Relaxed structures from a DFT study of these cases:
- N on Si's site with added H near the interface of HfO2/SiO2 on Si0.75Ge0.25(001) strained to Si
- N on Si's site near the interface of HfO2/SiO2 on Si0.75Ge0.25(001) strained to Si

They can include metastable forms and reference structures, such as a clean host or a free molecule. Learned potentials proposed many of the starting structures, and made any amorphous part.

A periodic cell (Ge22H4Hf33NO130Si99, charge -1), relaxed in r2SCAN:
289
Lattice="10.8885 0 0 0 10.8885 0 1.0626 -0.3853 38.1647" pbc="T T T"
O 2.801 2.723 0.069
O 8.27 8.095 0.122
Si 4.006 3.817 0.244
Si 9.435 9.231 0.222
Si 1.55 1.71 0.333
Si 1.951 7.015 0.309
Si 4.018 9.348 0.297
Si 7.162 6.944 0.414
Si 7.452 1.762 0.503
Si 9.086 3.531 0.502
Si 0.192 8.087 1.518
Ge 2.77 0.012 1.554
Si 8.457 0.006 1.647
Si 5.62 2.718 1.631
Ge 5.538 8.135 1.64
Si 3.019 5.458 1.65
Ge 10.905 2.709 1.769
Ge 8.245 5.347 1.751
Si 4.229 1.321 2.964
Ge 1.505 4.162 3.008
Si 9.751 6.742 2.983
Si 1.465 9.475 2.986
Ge 6.965 9.568 2.984
Si 4.285 6.757 3.12
Si 9.71 1.25 3.182
Si 6.857 4.041 3.152
Si 5.549 -0.022 4.393
Ge 2.862 2.683 4.382
Si 8.287 2.661 4.443
Si 0.147 5.453 4.448
Si 2.856 8.143 4.38
Ge 8.341 8.113 4.366
Si 5.588 5.42 4.533
Si 0.192 10.793 4.479
Si 1.505 1.314 5.827
Si 6.91 1.31 5.764
Si 9.678 4.044 5.795
Si 4.19 4.053 5.803
Si 1.509 6.8 5.769
Si 6.98 6.782 5.841
Si 4.225 9.473 5.792
Si 9.679 9.472 5.792
Ge 8.276 -0.063 7.156
Si 2.894 -0.023 7.161
Ge 5.551 2.665 7.152
Si 11.002 2.668 7.2
Ge 2.828 5.419 7.186
Si 8.367 5.439 7.178
Si 5.583 8.107 7.211
Ge 11.015 8.1 7.181
Ge 6.951 4.086 8.521
Si 4.218 1.302 8.569
Si 9.614 1.312 8.573
Si 1.459 4.046 8.576
Si 4.242 6.716 8.606
Si 9.678 6.762 8.624
Ge 1.508 9.515 8.559
Si 6.94 9.46 8.591
Si 5.601 -0.039 9.926
Si 10.959 -0.049 9.912
Si 2.865 2.703 9.89
Ge 8.212 2.657 9.998
Si 5.573 5.33 9.995
Si 11.021 5.393 9.988
Ge 2.906 8.129 9.98
Si 8.294 8.113 9.983
Si 1.511 1.295 11.134
Si 9.586 4.065 11.314
Si 1.557 6.715 11.343
Si 6.924 6.718 11.32
Si 4.277 9.556 11.316
Si 6.651 1.452 11.429
Si 4.391 3.766 11.386
Si 9.597 9.546 11.36
N 5.31 2.413 12.176
Ge 11.033 2.644 12.494
Ge 3.022 0.216 12.599
Si 3.073 5.428 12.703
Si 11.025 8.12 12.674
Ge 5.674 8.185 12.71
Si 8.245 0.094 12.802
Ge 8.133 5.278 12.801
Ge 1.523 4.072 13.838
Si 1.617 9.58 13.778
Si 4.986 2.092 13.965
Si 9.636 6.767 14.049
Si 9.793 1.368 14.086
Si 4.268 6.934 14.189
Ge 7.028 9.554 14.299
Si 6.778 3.886 14.449
Si 2.854 2.593 15.04
Si 5.097 -0.146 15.094
Si 0.696 0.239 15.215
Si 10.901 5.209 15.215
Si 3.301 8.92 15.238
Si 8.726 2.965 15.412
O 1.947 1.286 15.47
Si 5.834 5.784 15.52
Si 8.233 7.855 15.609
O 9.849 4.098 15.877
O 7.039 6.804 15.956
H 0.82 5.86 16.271
H 5.295 0.236 16.532
O 3.114 3.322 16.497
O 11.35 10.452 16.712
O 8.304 2.13 16.77
O 2.609 8.822 16.774
O 5.068 5.52 16.948
O 8.939 8.114 17.089
Si 1.377 9.462 17.63
Si 2.632 3.364 18.033
O 6.531 3.614 17.966
Si 7.9 2.767 18.191
O 1.112 3.978 18.201
O 10.122 5.961 18.156
Si 5.329 4.66 18.271
Si 9.867 7.556 18.299
O 11.292 8.318 18.255
O 2.69 1.874 18.644
O 9.248 3.544 18.707
O 3.863 4.152 18.78
Si 10.564 4.527 18.785
O 2.008 10.25 18.907
O 7.427 1.632 19.226
O 5.959 5.546 19.478
Si 2.113 0.784 19.663
O 9.107 7.796 19.758
O 0.62 1.324 20.054
O 6.7 10.126 20.153
Si 7.568 0.598 20.436
O 10.801 4.765 20.368
O 9.169 0.305 20.576
O 2.988 0.652 21.019
Si 6.404 5.19 20.984
Si 10.434 1.069 21.202
O 7.857 4.56 21.279
Si 9.242 8.016 21.357
Hf 6.027 8.829 21.454
O 5.31 4.157 21.631
O 6.39 6.675 21.67
O 3.288 5.784 21.824
O 10.384 8.992 21.771
O 7.141 1.219 21.858
Hf 9.771 4.498 21.955
O 10.063 2.445 22.062
O 4.176 8.26 22.054
O 9.362 6.605 22.218
O 7.883 8.577 22.177
O 2.86 3.176 22.344
O 1.576 7.722 22.31
Si 3.909 4.389 22.363
O 11.087 0.313 22.486
Si 3.04 7.21 22.529
O 5.434 10.29 22.741
Hf 3.169 1.065 22.935
O 11.319 4.838 23.308
Hf 0.722 9.262 23.285
O 2.617 9.987 23.439
Hf 7.61 6.645 23.464
Hf 6.602 0.861 23.719
O 4.922 1.971 23.752
O 1.616 1.833 23.905
O 3.858 4.626 24.02
O 6.494 5.028 23.984
Hf 10.457 1.563 24.102
O 8.885 4.886 24.106
O 8.434 2.001 24.188
O 3.368 7.229 24.206
O 5.909 7.629 24.2
Hf 1.868 3.846 24.338
Hf 4.465 9.208 24.279
O 11.484 7.849 24.818
Hf 10.447 6.053 24.888
O 8.742 7.465 24.939
O 10.652 10.623 24.885
Hf 5.066 5.946 25.145
O 6.239 10.154 25.065
O 3.739 0.35 25.233
Hf 7.532 3.628 25.17
O 11.015 3.089 25.418
O 1.394 5.498 25.632
O 6.599 1.684 25.721
Hf 4.56 2.212 25.888
O 2.735 3.025 26.065
O 5.611 4.027 26.09
Hf 2.175 7.331 26.168
O 3.734 8.785 26.189
O 6.712 6.286 26.492
O 3.777 6.036 26.667
O 8.621 9.776 26.683
O 9.799 6.005 26.762
Hf 6.836 -0.239 26.927
Hf 8.312 7.592 26.936
Hf 10.54 10.433 26.94
O 1.471 0.784 27.005
O 1.295 9.129 27.029
O 8.013 3.767 27.069
Hf 3.038 10.483 27.065
O 9.938 1.462 27.196
Hf 0.948 2.721 27.311
O 4.709 0.897 27.521
O 6.508 8.823 27.723
Hf 6.518 4.917 28.047
O 1.959 6.912 28.23
O 9.982 7.945 28.183
O 7.281 1.135 28.361
O 10.402 3.921 28.361
Hf 8.888 2.503 28.54
O 2.246 3.793 28.477
O 4.912 3.667 28.603
Hf 3.385 5.472 28.647
O 8.031 6.173 28.706
Hf 9.961 5.858 28.909
O 5.229 6.387 29.008
O 2.778 9.726 29.033
O 10.628 10.337 29.025
Hf 0.839 8.513 29.138
Hf 5.604 1.884 29.363
O 0.924 1.868 29.501
Hf 5.764 8.325 29.547
O 7.3 3.468 29.563
O 5.42 10.486 29.824
O 3.732 1.51 30.05
O 11.076 6.933 30.272
O 9.283 1.883 30.433
Hf 2.356 2.968 30.354
O 2.911 5.109 30.534
O 7.376 8.184 30.526
Hf 10.899 0.487 30.74
Hf 3.619 10.365 30.683
O 9.53 4.666 30.891
O 0.903 9.357 31.048
O 4.405 8.469 31.05
O 5.843 2.508 31.398
Hf 7.925 3.24 31.555
O 1.942 0.85 31.749
O 1.046 3.686 31.802
Si 10.566 4.498 32.111
Si 7.7 8.389 32.095
O 3.489 3.372 32.226
O 7.061 4.923 32.223
Hf 11.153 7.865 32.306
O 9.872 0.083 32.426
O 2.38 7.209 32.415
O 9.161 7.827 32.357
O 7.454 9.939 32.454
Hf 2.503 5.178 32.611
Si 4.821 2.595 32.672
O 7.795 1.69 32.772
O 11.223 5.807 32.779
O 6.489 7.581 32.914
O 3.2 9.828 32.857
O 4.251 1.105 33.026
Si 8.398 0.232 33.07
Si 2.735 0.467 33.142
O 4.708 5.935 33.084
Hf 4.038 7.942 33.125
O 9.739 3.574 33.203
Si 6.357 5.926 33.241
O 5.417 3.31 34.011
O 11.166 8.71 34.098
O 1.898 0.766 34.45
O 2.427 5.168 34.568
O 8.245 0.043 34.69
O 7.157 5.816 34.655
Si 9.952 3.412 34.872
O 3.396 7.576 34.974
O 11.48 2.865 35.2
O 8.757 2.481 35.396
O 9.61 4.891 35.407
O 9.229 7.442 35.391
O 3.459 2.515 35.47
Si 5.086 2.77 35.536
Si 10.727 8.111 35.528
O 6.164 1.534 35.641
Si 1.925 1.938 35.584
Si 8.459 6.033 35.619
Si 2.415 6.412 35.601
Si 7.777 1.212 35.706
O 11.793 6.942 35.857
O 5.416 3.745 36.799
O 10.784 9.167 36.786
O 1.819 1.236 37.035
O 2.804 5.823 37.065
O 7.838 5.941 37.111
O 8.089 0.743 37.205
H 10.629 3.573 37.338
H 5.731 9.535 37.251
O 3.965 7.867 37.978

A periodic cell (Ge22H4Hf33NO130Si99, charge -1), relaxed in r2SCAN:
289
Lattice="10.8885 0 0 0 10.8885 0 1.0626 -0.3853 38.1647" pbc="T T T"
O 2.881 2.796 0.073
O 8.347 8.167 0.118
Si 4.084 3.898 0.231
Si 9.509 9.307 0.208
Si 1.632 1.783 0.347
Si 2.035 7.101 0.309
Si 4.106 9.428 0.301
Si 7.239 7.017 0.415
Si 7.535 1.844 0.507
Si 9.18 3.612 0.501
Si 0.283 8.186 1.517
Ge 2.87 0.098 1.569
Si 8.553 0.092 1.648
Si 5.718 2.827 1.633
Si 3.112 5.547 1.648
Ge 5.629 8.223 1.648
Ge 8.346 5.435 1.749
Ge 0.109 2.799 1.78
Si 4.339 1.426 2.966
Ge 1.604 4.253 3.016
Si 9.849 6.837 2.984
Si 1.559 9.567 2.999
Ge 7.061 9.659 2.99
Si 4.377 6.846 3.128
Si 9.806 1.337 3.191
Si 6.965 4.146 3.166
Si 5.664 0.095 4.401
Ge 2.979 2.786 4.389
Si 2.958 8.242 4.394
Ge 8.448 8.213 4.372
Si 0.297 0.007 4.497
Si 8.402 2.765 4.459
Si 5.7 5.534 4.547
Si 0.254 5.556 4.452
Si 1.629 1.417 5.836
Si 7.032 1.421 5.786
Si 9.806 4.147 5.816
Si 4.311 4.158 5.814
Si 1.613 6.897 5.785
Si 4.329 9.6 5.792
Si 9.784 9.569 5.807
Si 7.087 6.907 5.864
Si 2.994 0.075 7.192
Ge 8.42 0.067 7.181
Si 0.29 2.795 7.223
Ge 5.659 2.765 7.176
Ge 2.966 5.538 7.196
Si 8.469 5.535 7.182
Ge 0.226 8.194 7.198
Si 5.713 8.294 7.22
Ge 7.066 4.181 8.542
Si 4.322 1.402 8.6
Si 9.811 1.423 8.58
Si 1.658 4.151 8.629
Si 4.363 6.901 8.571
Si 9.772 6.851 8.632
Ge 1.602 9.602 8.591
Si 7.053 9.66 8.643
Si 5.699 5.542 9.927
Si 11.108 0.06 9.984
Si 5.712 0.169 10.038
Si 3.082 2.819 10
Ge 8.4 2.752 9.968
Si 11.163 5.495 9.974
Ge 3.016 8.235 10.012
Si 8.403 8.258 9.966
Si 1.674 1.409 11.231
Si 9.754 4.157 11.284
Si 7.033 6.883 11.289
Si 4.654 4.046 11.412
Si 1.649 6.804 11.367
Si 4.403 9.646 11.36
Si 9.667 9.648 11.391
Si 6.86 1.713 11.503
N 6.024 3.165 12.206
Ge 11.061 2.647 12.548
Ge 3.139 0.238 12.704
Si 3.074 5.406 12.725
Ge 8.315 5.454 12.678
Si 11.131 8.237 12.684
Si 8.175 0.079 12.846
Ge 5.668 8.179 12.765
Si 6.738 3.846 13.777
Ge 1.603 3.982 13.924
Si 1.706 9.632 13.892
Si 9.767 6.846 14.015
Si 9.753 1.281 14.059
Si 4.21 6.865 14.2
Si 4.559 1.416 14.351
Ge 6.954 9.478 14.421
Si 8.534 2.919 15.137
Si 10.837 5.137 15.15
Si 0.528 0.155 15.309
Si 2.676 2.382 15.285
Si 5.811 5.562 15.289
Si 3.217 8.693 15.404
O 9.573 4.131 15.581
Si 8.206 7.696 15.559
Si 4.982 10.33 15.565
O 7.136 6.456 15.676
O 1.486 1.374 15.832
H 0.604 5.668 16.362
O 7.947 2.299 16.543
O 3.016 3.287 16.605
O 11.105 10.185 16.688
O 5.226 5.173 16.779
O 2.364 8.536 16.847
H 5.309 10.539 17.01
O 8.755 7.931 17.113
Si 1.179 9.301 17.663
Si 7.81 2.645 18.107
Si 2.552 3.361 18.131
O 9.958 5.847 18.201
O 6.396 3.406 18.308
O 1.023 3.937 18.251
Si 5.287 4.579 18.264
Si 9.682 7.433 18.348
O 11.093 8.221 18.383
O 9.199 3.378 18.577
O 2.648 1.889 18.784
O 3.776 4.234 18.79
Si 10.446 4.419 18.793
O 1.88 10.225 18.808
O 7.567 1.322 18.994
O 5.897 5.585 19.405
Si 2 0.712 19.654
O 8.921 7.694 19.799
O 11.383 1.228 20.031
O 6.635 10.01 20.118
Si 7.507 0.487 20.359
O 10.657 4.634 20.377
O 9.078 0.171 20.684
Si 6.343 5.156 20.907
O 2.85 0.507 21.017
Si 10.353 0.977 21.219
O 7.784 4.496 21.207
Si 9.147 7.944 21.383
Hf 5.966 8.739 21.433
O 5.242 4.126 21.556
O 6.988 1.207 21.714
O 6.341 6.611 21.655
O 3.207 5.717 21.816
O 10.316 8.9 21.767
Hf 9.656 4.408 21.979
O 9.994 2.361 22.068
O 4.117 8.188 22.056
O 9.279 6.53 22.237
O 7.806 8.521 22.218
O 2.809 3.103 22.301
Si 3.853 4.322 22.323
O 1.516 7.658 22.307
O 11.045 0.24 22.493
Si 2.977 7.141 22.528
O 5.376 10.223 22.7
Hf 3.089 0.991 22.908
O 11.246 4.771 23.295
Hf 0.661 9.194 23.279
O 2.558 9.913 23.445
Hf 7.536 6.586 23.478
Hf 6.54 0.823 23.619
O 4.854 1.905 23.699
O 1.558 1.784 23.889
O 3.81 4.547 23.989
O 6.428 4.954 23.973
Hf 10.404 1.504 24.109
O 8.37 1.937 24.134
O 8.817 4.821 24.112
O 3.308 7.156 24.203
O 5.842 7.563 24.203
Hf 1.809 3.796 24.314
Hf 4.416 9.152 24.26
O 11.425 7.794 24.818
Hf 10.393 5.996 24.874
O 8.69 7.411 24.931
O 10.607 10.568 24.89
O 6.191 10.123 25.013
Hf 4.999 5.874 25.136
O 3.681 0.301 25.21
Hf 7.463 3.561 25.163
O 10.965 3.035 25.412
O 1.343 5.445 25.611
O 6.538 1.64 25.66
Hf 4.501 2.157 25.839
O 2.682 2.982 26.048
O 5.55 3.97 26.094
Hf 2.124 7.283 26.158
O 3.684 8.737 26.169
O 6.666 6.24 26.478
O 3.724 5.986 26.662
O 8.575 9.739 26.662
O 9.76 5.969 26.756
Hf 6.794 -0.264 26.874
Hf 8.27 7.554 26.923
Hf 10.495 10.386 26.943
O 1.43 0.745 27.009
O 1.257 9.091 27.019
Hf 2.997 10.441 27.047
O 7.963 3.724 27.054
O 9.898 1.419 27.187
Hf 0.918 2.687 27.307
O 4.66 0.877 27.494
O 6.458 8.808 27.698
Hf 6.485 4.891 28.048
O 1.913 6.874 28.221
O 9.951 7.925 28.16
O 7.233 1.114 28.319
O 10.363 3.888 28.348
Hf 8.851 2.467 28.524
O 2.216 3.771 28.473
O 4.879 3.665 28.638
Hf 3.36 5.451 28.652
O 8.002 6.148 28.701
Hf 9.936 5.833 28.896
O 5.203 6.381 28.999
O 2.756 9.69 29.015
O 10.598 10.309 29.031
Hf 0.814 8.488 29.128
Hf 5.573 1.855 29.352
O 0.907 1.848 29.508
Hf 5.747 8.322 29.537
O 7.282 3.446 29.554
O 5.385 10.477 29.816
O 3.705 1.488 30.048
O 11.042 6.921 30.263
O 9.254 1.852 30.419
Hf 2.34 2.955 30.356
O 2.876 5.1 30.538
O 7.368 8.212 30.516
Hf 10.882 0.47 30.738
Hf 3.576 10.343 30.672
O 9.53 4.641 30.889
O 4.388 8.458 31.039
O 0.916 9.343 31.037
O 5.839 2.482 31.39
Hf 7.915 3.225 31.545
O 1.932 0.839 31.762
O 1.045 3.666 31.817
Si 10.566 4.485 32.111
Si 7.702 8.398 32.087
O 3.498 3.37 32.222
O 7.067 4.913 32.228
O 9.164 7.834 32.345
Hf 11.157 7.854 32.298
O 9.872 0.082 32.437
O 2.386 7.195 32.415
O 7.456 9.941 32.48
Hf 2.504 5.167 32.624
Si 4.826 2.587 32.67
O 7.799 1.694 32.785
O 11.226 5.798 32.771
O 6.494 7.577 32.898
O 3.2 9.824 32.854
O 4.251 1.105 33.039
Si 8.402 0.237 33.089
O 4.721 5.931 33.098
Hf 4.048 7.938 33.112
Si 2.739 0.463 33.151
O 9.748 3.576 33.216
Si 6.372 5.926 33.245
O 5.441 3.308 33.997
O 11.193 8.715 34.081
O 1.926 0.776 34.473
O 2.436 5.194 34.585
O 8.261 0.064 34.713
O 7.189 5.838 34.656
Si 9.978 3.433 34.88
O 3.413 7.607 34.967
O 11.508 2.881 35.209
O 8.784 2.507 35.413
O 9.639 4.916 35.411
O 9.261 7.474 35.388
O 3.489 2.549 35.474
Si 5.118 2.8 35.535
Si 10.759 8.143 35.523
Si 1.96 1.962 35.595
Si 8.492 6.065 35.62
Si 2.44 6.447 35.609
Si 7.806 1.24 35.727
O 6.193 1.562 35.666
O 11.818 6.974 35.875
O 5.464 3.803 36.774
O 10.833 9.223 36.762
O 1.88 1.283 37.06
O 2.861 5.896 37.078
O 7.889 6 37.123
O 8.134 0.794 37.232
H 10.732 3.66 37.342
H 5.818 9.62 37.257
O 4.057 7.945 37.972

A periodic cell (Ge22H4Hf33NO130Si99, charge -1), relaxed in r2SCAN:
289
Lattice="10.8885 0 0 0 10.8885 0 1.0626 -0.3853 38.1647" pbc="T T T"
O 2.804 2.807 0.071
O 8.276 8.17 0.117
Si 4.015 3.898 0.24
Si 9.445 9.302 0.217
Si 1.565 1.783 0.346
Si 1.965 7.094 0.32
Si 4.031 9.426 0.307
Si 7.174 7.015 0.416
Si 7.466 1.836 0.519
Si 9.105 3.605 0.512
Si 0.206 8.175 1.526
Ge 2.794 0.098 1.57
Si 5.634 2.818 1.63
Ge 5.555 8.214 1.647
Si 8.481 0.082 1.659
Si 3.036 5.542 1.662
Ge 10.925 2.789 1.782
Ge 8.268 5.429 1.756
Si 4.25 1.428 2.97
Ge 1.519 4.248 3.024
Si 9.765 6.832 2.991
Si 1.479 9.567 2.998
Ge 6.981 9.649 2.997
Si 4.298 6.848 3.135
Si 9.73 1.333 3.198
Si 6.87 4.141 3.159
Si 5.579 0.095 4.393
Ge 2.883 2.778 4.404
Si 8.298 2.753 4.444
Si 2.877 8.249 4.394
Ge 8.36 8.198 4.387
Si 0.22 -0.001 4.505
Si 0.157 5.545 4.458
Si 5.61 5.524 4.553
Si 6.945 1.406 5.791
Si 4.227 4.142 5.822
Si 9.672 4.137 5.798
Si 1.528 6.894 5.768
Si 4.245 9.62 5.788
Si 9.701 9.562 5.809
Si 1.527 1.416 5.863
Si 6.991 6.891 5.881
Ge 8.322 0.041 7.191
Si 2.941 0.104 7.212
Ge 5.584 2.752 7.188
Si 10.998 2.775 7.208
Ge 2.861 5.526 7.176
Si 8.353 5.5 7.209
Ge 11.035 8.186 7.191
Si 5.616 8.303 7.208
Si 1.482 4.139 8.542
Si 4.274 6.897 8.526
Si 9.637 1.417 8.632
Ge 6.944 4.161 8.609
Si 9.674 6.842 8.61
Ge 1.525 9.622 8.558
Si 4.26 1.434 8.657
Si 6.964 9.638 8.665
Si 2.926 2.911 9.908
Si 5.511 5.516 9.93
Si 11.048 5.481 9.943
Si 11.019 0.054 9.955
Ge 2.918 8.218 9.957
Si 8.316 8.208 9.978
Si 5.676 0.167 10.099
Ge 8.2 2.7 10.115
Si 1.605 1.433 11.134
Si 9.692 4.106 11.278
Si 1.531 6.823 11.309
Si 6.94 6.791 11.273
Si 4.366 9.564 11.294
Si 4.362 4.091 11.365
Si 9.674 9.566 11.365
Si 6.879 1.444 11.82
Ge 3.085 0.206 12.533
Ge 11.076 2.663 12.537
Si 2.978 5.528 12.611
Ge 8.211 5.328 12.672
Ge 5.674 8.165 12.745
Si 11.081 8.183 12.66
Si 8.362 -0.059 12.899
N 6.103 2.231 13.28
Si 1.728 9.579 13.823
Ge 1.61 4.067 13.861
Si 4.655 1.429 14.012
Si 9.716 6.75 13.998
Si 9.869 1.289 14.088
Si 6.866 3.704 14.06
Si 4.229 6.849 14.153
Ge 7.045 9.416 14.392
Si 2.863 2.541 15.119
Si 0.719 0.193 15.243
Si 10.909 5.156 15.19
Si 8.723 2.888 15.307
Si 5.792 5.531 15.332
Si 3.31 8.743 15.335
Si 5.098 10.408 15.398
O 1.908 1.28 15.562
Si 8.216 7.632 15.566
O 7.132 6.409 15.704
O 9.774 4.081 15.777
H 0.733 5.808 16.311
O 3.138 3.286 16.546
O 8.232 2.121 16.679
O 11.314 10.359 16.703
H 5.32 -0.091 16.825
O 5.133 5.31 16.826
O 2.498 8.633 16.808
O 8.803 7.886 17.1
Si 1.303 9.36 17.645
Si 2.646 3.314 18.077
O 6.538 3.516 18.058
Si 7.915 2.67 18.156
O 1.123 3.916 18.221
Si 5.348 4.593 18.243
O 10.1 5.859 18.202
Si 9.779 7.44 18.319
O 11.167 8.266 18.272
O 2.7 1.821 18.682
O 9.283 3.411 18.669
O 3.876 4.129 18.792
Si 10.565 4.428 18.805
O 1.969 10.182 18.885
O 7.491 1.471 19.136
O 5.954 5.54 19.424
Si 2.088 0.709 19.661
O 9.033 7.708 19.776
O 0.594 1.252 20.045
O 6.69 10.045 20.146
Si 7.562 0.517 20.415
O 10.788 4.656 20.388
O 9.154 0.216 20.615
Si 6.395 5.158 20.935
O 2.954 0.562 21.021
Si 10.42 1.003 21.208
O 7.845 4.511 21.226
Si 9.215 7.957 21.367
Hf 6.013 8.768 21.459
O 5.298 4.13 21.59
O 6.386 6.627 21.651
O 7.101 1.181 21.809
O 3.266 5.735 21.822
O 10.371 8.926 21.759
Hf 9.736 4.433 21.966
O 4.159 8.209 22.048
O 10.044 2.38 22.063
O 9.341 6.546 22.226
O 7.869 8.528 22.199
O 2.859 3.122 22.323
Si 3.903 4.34 22.344
O 1.561 7.671 22.312
O 11.084 0.257 22.491
Si 3.025 7.16 22.529
O 5.417 10.243 22.732
Hf 3.151 1.014 22.928
O 11.297 4.787 23.304
Hf 0.706 9.211 23.282
O 2.601 9.934 23.444
Hf 7.591 6.6 23.47
Hf 6.588 0.824 23.688
O 4.909 1.927 23.731
O 1.603 1.796 23.895
O 3.852 4.573 24.005
O 6.476 4.981 23.98
Hf 10.447 1.52 24.106
O 8.866 4.838 24.108
O 8.419 1.958 24.17
O 3.355 7.181 24.206
O 5.89 7.585 24.19
Hf 1.855 3.808 24.329
Hf 4.451 9.168 24.277
O 11.467 7.807 24.82
Hf 10.433 6.01 24.884
O 8.728 7.424 24.934
O 10.64 10.584 24.89
Hf 5.046 5.901 25.141
O 6.223 10.125 25.053
O 3.72 0.317 25.221
Hf 7.512 3.583 25.17
O 11.005 3.048 25.416
O 1.383 5.459 25.623
O 6.584 1.651 25.701
Hf 4.544 2.177 25.869
O 2.722 2.993 26.06
O 5.593 3.99 26.093
Hf 2.16 7.296 26.169
O 3.718 8.752 26.183
O 6.697 6.26 26.485
O 3.763 6.002 26.666
O 8.606 9.751 26.676
O 9.791 5.98 26.761
Hf 6.824 -0.257 26.915
Hf 8.302 7.566 26.932
Hf 10.525 10.404 26.947
O 1.458 0.758 27.009
O 1.284 9.104 27.026
O 7.998 3.743 27.065
Hf 3.024 10.455 27.058
O 9.925 1.435 27.198
Hf 0.941 2.698 27.315
O 4.691 0.88 27.511
O 6.491 8.81 27.719
Hf 6.51 4.902 28.05
O 1.946 6.888 28.228
O 9.977 7.931 28.171
O 7.264 1.122 28.351
O 10.391 3.901 28.358
Hf 8.878 2.482 28.539
O 2.24 3.776 28.479
O 4.903 3.665 28.621
Hf 3.382 5.454 28.656
O 8.026 6.16 28.703
Hf 9.958 5.843 28.907
O 5.225 6.38 29.009
O 2.773 9.707 29.026
O 10.619 10.319 29.032
Hf 0.834 8.498 29.137
Hf 5.593 1.869 29.366
O 0.918 1.854 29.507
Hf 5.758 8.322 29.549
O 7.298 3.458 29.562
O 5.406 10.484 29.826
O 3.721 1.502 30.052
O 11.066 6.927 30.27
O 9.274 1.87 30.433
Hf 2.346 2.961 30.364
O 2.894 5.104 30.54
O 7.374 8.203 30.526
Hf 10.892 0.478 30.746
Hf 3.6 10.357 30.682
O 9.532 4.659 30.889
O 4.396 8.466 31.048
O 0.913 9.352 31.046
O 5.84 2.502 31.398
Hf 7.921 3.238 31.556
O 1.938 0.851 31.758
O 1.043 3.679 31.815
Si 10.565 4.498 32.114
Si 7.702 8.396 32.097
O 3.49 3.374 32.23
O 7.06 4.924 32.225
Hf 11.156 7.865 32.31
O 9.871 0.087 32.438
O 2.382 7.207 32.419
O 9.163 7.829 32.353
O 7.458 9.941 32.479
Hf 2.503 5.178 32.627
Si 4.822 2.597 32.676
O 7.795 1.696 32.778
O 11.224 5.808 32.779
O 6.488 7.583 32.907
O 3.198 9.833 32.859
O 4.251 1.11 33.036
Si 8.399 0.24 33.089
O 4.71 5.938 33.094
Hf 4.041 7.947 33.126
Si 2.736 0.473 33.151
O 9.733 3.588 33.21
Si 6.36 5.93 33.245
O 5.424 3.321 34.007
O 11.172 8.728 34.09
O 1.907 0.782 34.463
O 2.427 5.196 34.584
O 8.245 0.069 34.712
O 7.167 5.834 34.657
Si 9.955 3.438 34.879
O 3.4 7.604 34.974
O 11.484 2.887 35.201
O 8.758 2.512 35.404
O 9.617 4.92 35.411
O 9.235 7.473 35.388
O 3.464 2.545 35.469
Si 5.09 2.804 35.541
Si 10.732 8.146 35.529
Si 1.932 1.964 35.59
Si 8.467 6.065 35.623
Si 2.419 6.447 35.613
Si 7.781 1.244 35.726
O 6.168 1.568 35.663
O 11.796 6.977 35.865
O 5.418 3.802 36.786
O 10.793 9.217 36.774
O 1.831 1.281 37.05
O 2.818 5.886 37.083
O 7.85 5.995 37.118
O 8.1 0.794 37.229
H 10.649 3.639 37.344
H 5.74 9.614 37.259
O 3.976 7.946 37.983
